Relaxed structures: R-3m B(10-11) on P63/mmc BN(0001)

1 cell of B(10-11) on 4 of BN(0001), with [01-1-1] along [11-20]; the film is strained by +2.2% and −1.6% in the plane and −0.1% along its normal. The learned potential PET-MAD placed the film on the substrate, for up to three pairs of terminations. DFT then relaxed up to 6 Å on each side of the interface, with the rest of the substrate held and the rest of the film rigid, and the same atoms of each slab alone.

The interface (B72N24), relaxed in r2SCAN+rVV10:
96
Lattice="5.0046 0 0 -2.5023 4.3341 0 0 0 48" pbc="T T F"
N 1.268 0.723 7.33
N 3.77 0.723 7.33
B 0.017 1.445 7.331
B 2.519 1.445 7.331
N 0.016 2.89 7.33
N 2.519 2.89 7.33
B -1.234 3.612 7.331
B 1.268 3.612 7.331
B 1.242 0.713 10.653
B 3.744 0.713 10.653
N -0.01 1.436 10.653
N 2.493 1.436 10.653
B -0.01 2.88 10.653
B 2.493 2.88 10.653
N -1.261 3.603 10.653
N 1.241 3.603 10.653
N 1.251 0.722 14.022
N 3.753 0.722 14.022
B 0 1.445 14.022
B 2.502 1.445 14.022
N 0 2.889 14.022
N 2.502 2.889 14.022
B -1.251 3.612 14.022
B 1.251 3.612 14.022
B 1.251 0.722 17.258
B 3.753 0.722 17.258
N 0 1.445 17.258
N 2.502 1.445 17.258
B 0 2.889 17.258
B 2.502 2.889 17.258
N -1.251 3.612 17.258
N 1.251 3.612 17.258
N 1.236 0.736 20.543
N 3.737 0.736 20.53
B -0.017 1.459 20.541
B 2.487 1.458 20.529
N -0.016 2.903 20.532
N 2.486 2.902 20.543
B -1.266 3.624 20.541
B 1.234 3.625 20.541
N -0.079 1.478 23.705
N 1.19 3.676 23.705
B 1.146 0.743 23.843
B 2.439 2.982 23.843
N -1.31 3.654 23.816
B 3.706 0.758 23.859
B -0.042 2.922 24.062
N 2.414 1.504 24.227
B 1.991 1.748 25.869
B 0.514 2.601 25.991
B 0.46 0.809 26.502
B 2.038 3.543 26.502
B 2.07 0.683 27.285
B 2.952 2.212 27.285
B -0.398 2.117 27.367
B 0.477 3.632 27.367
B 0.574 0.907 28.252
B 2.011 3.396 28.253
B 2.112 1.677 28.716
B 0.555 2.577 28.834
B 4.614 0.235 29.85
B 3.07 1.123 29.959
B -0.396 1.927 30.451
B 0.648 3.734 30.454
B 0.574 0.685 31.293
B 2.206 3.503 31.295
B 2.229 0.594 31.386
B 3.099 2.112 31.383
B -0.349 1.882 32.223
B 0.695 3.687 32.228
B 4.727 0.164 32.723
B 3.183 1.062 32.824
B -0.288 3.055 33.864
B -1.831 3.953 33.966
B 2.196 0.43 34.462
B 3.241 2.237 34.465
B -0.205 2.006 35.307
B 0.664 3.522 35.304
B 0.688 0.615 35.395
B 2.319 3.431 35.397
B 2.244 0.385 36.235
B 3.288 2.19 36.239
B -0.171 2.991 36.716
B -1.729 3.888 36.825
B 2.346 1.535 37.831
B 0.808 2.422 37.932
B 0.881 0.706 38.408
B 2.332 3.216 38.411
B 2.429 0.467 39.273
B -0.061 1.89 39.348
B 3.311 1.995 39.274
B 0.834 3.44 39.347
B 0.854 0.568 40.195
B 2.435 3.306 40.197
B 2.328 1.542 40.588
B 0.954 2.337 40.644

The strained slab of R-3m B(10-11) alone (B48), relaxed in r2SCAN+rVV10:
48
Lattice="5.0046 0 0 -2.5023 4.3341 0 0 0 28" pbc="T T F"
B 1.949 1.774 6.678
B 0.582 2.562 6.721
B 0.48 0.821 7.119
B 2.038 3.522 7.119
B 2.068 0.67 7.973
B -0.402 2.113 8.032
B 2.963 2.222 7.975
B 0.478 3.638 8.033
B 0.563 0.895 8.913
B 2.015 3.411 8.914
B 2.098 1.686 9.389
B 0.562 2.572 9.49
B 4.608 0.238 10.511
B 3.067 1.125 10.62
B -0.398 1.927 11.107
B 0.647 3.734 11.111
B 0.573 0.685 11.95
B 2.228 0.594 12.042
B 3.098 2.112 12.04
B 2.205 3.503 11.952
B -0.35 1.882 12.88
B 0.694 3.687 12.884
B 4.725 0.164 13.38
B 3.182 1.062 13.48
B -0.289 3.055 14.52
B -1.832 3.953 14.623
B 2.195 0.43 15.119
B 3.24 2.237 15.122
B -0.207 2.006 15.964
B 0.663 3.522 15.961
B 0.687 0.615 16.051
B 2.318 3.431 16.054
B 2.243 0.385 16.892
B 3.287 2.19 16.896
B -0.172 2.991 17.373
B -1.73 3.888 17.482
B 2.345 1.535 18.487
B 0.807 2.422 18.589
B 0.879 0.706 19.065
B 2.33 3.216 19.068
B 2.428 0.467 19.929
B 3.31 1.995 19.931
B -0.063 1.89 20.005
B 0.833 3.44 20.004
B 0.852 0.568 20.851
B 2.434 3.306 20.853
B 2.327 1.542 21.245
B 0.953 2.337 21.301
